Relaxed structures: In0.4375Ga0.5625As/In0.5Al0.1875Ga0.3125P on GaAs(001)

Each layer is strained to the substrate's lattice, and an alloy is one quasirandom cell.

A superlattice of the two layers (Al4As24Ga20In24P24), relaxed in r2SCAN:
96
Lattice="7.9917 0 0 0 7.9917 0 0 0 35.0836" pbc="T T T"
Ga 4.033 4.023 0.845
In 7.956 7.948 0.813
In 7.955 4.026 0.862
Ga 4.035 7.956 0.876
As 2.104 4.095 2.297
As 2.077 7.888 2.31
As 5.919 -0.001 2.424
As 5.885 3.994 2.41
In 2.038 2.005 3.814
Ga 5.939 2.008 3.823
Ga 2.05 5.981 3.803
Ga 5.948 5.982 3.812
As 0.003 5.915 5.148
As 7.882 2.089 5.263
As 4 5.994 5.278
As 4.094 1.989 5.389
Ga 4.021 4.026 6.725
Ga 7.947 4.04 6.71
Ga 4.035 7.953 6.735
In 7.957 7.96 6.742
As 1.996 3.999 8.067
As 2.111 0.002 8.17
As 5.974 4.099 8.187
As 5.883 7.89 8.288
In 2.076 2.029 9.753
In 5.938 2.024 9.758
In 2.06 5.968 9.752
Ga 5.933 5.97 9.752
As 7.889 5.998 11.153
As 0.013 1.986 11.273
As 4.102 5.969 11.372
As 4.007 2.012 11.493
In 7.957 4.031 12.814
In 7.956 7.948 12.846
Ga 4.036 7.952 12.829
Ga 4.038 4.026 12.857
As 2.086 4.097 14.281
As 2.108 7.887 14.299
As 5.884 0 14.415
As 5.911 3.994 14.397
In 2.049 2.007 15.805
Ga 5.931 2.01 15.817
Ga 2.058 5.981 15.791
Ga 5.943 5.982 15.804
As 0.007 5.996 17.112
As 7.884 1.991 17.232
As 3.999 5.918 17.273
As 4.095 2.082 17.391
Ga 4.031 4.038 18.821
In 7.959 4.036 18.805
In 7.95 7.949 18.816
In 4.026 7.957 18.868
P 2.103 4.004 20.167
P 1.978 0.004 20.307
P 5.887 4.114 20.282
P 6.004 7.884 20.423
In 2.036 2.047 21.762
In 5.962 2.043 21.757
In 2.032 5.956 21.766
Al 5.961 5.958 21.764
P 7.884 5.878 23.124
P 0.001 2.109 23.235
P 4.106 5.992 23.234
P 4.001 1.998 23.341
Ga 4.026 4.025 24.587
Ga 7.955 4.028 24.577
Ga 4.032 7.962 24.598
In 7.957 7.959 24.581
P 1.992 4.106 25.834
P 5.993 4.004 25.942
P 2.104 7.886 25.946
P 5.887 0.006 26.055
In 2.022 2.038 27.298
Ga 5.959 2.044 27.306
Al 2.027 5.957 27.29
Al 5.967 5.965 27.301
P 0.001 5.988 28.537
P 3.998 5.871 28.631
P 7.878 2 28.656
P 4.101 2.112 28.747
Ga 4.033 4.029 30.117
In 7.955 4.032 30.141
In 4.028 7.954 30.078
In 7.946 7.952 30.129
P 2.117 3.996 31.483
P 2.015 0.001 31.561
P 5.872 4.107 31.601
P 5.959 7.88 31.682
In 2.072 2.018 33.049
In 5.935 2.016 33.046
In 2.066 5.974 33.05
Al 5.937 5.976 33.051
P 7.887 5.962 34.348
P 0.007 2.014 34.464
P 4.112 5.995 34.574
P 4.006 1.99 34.686
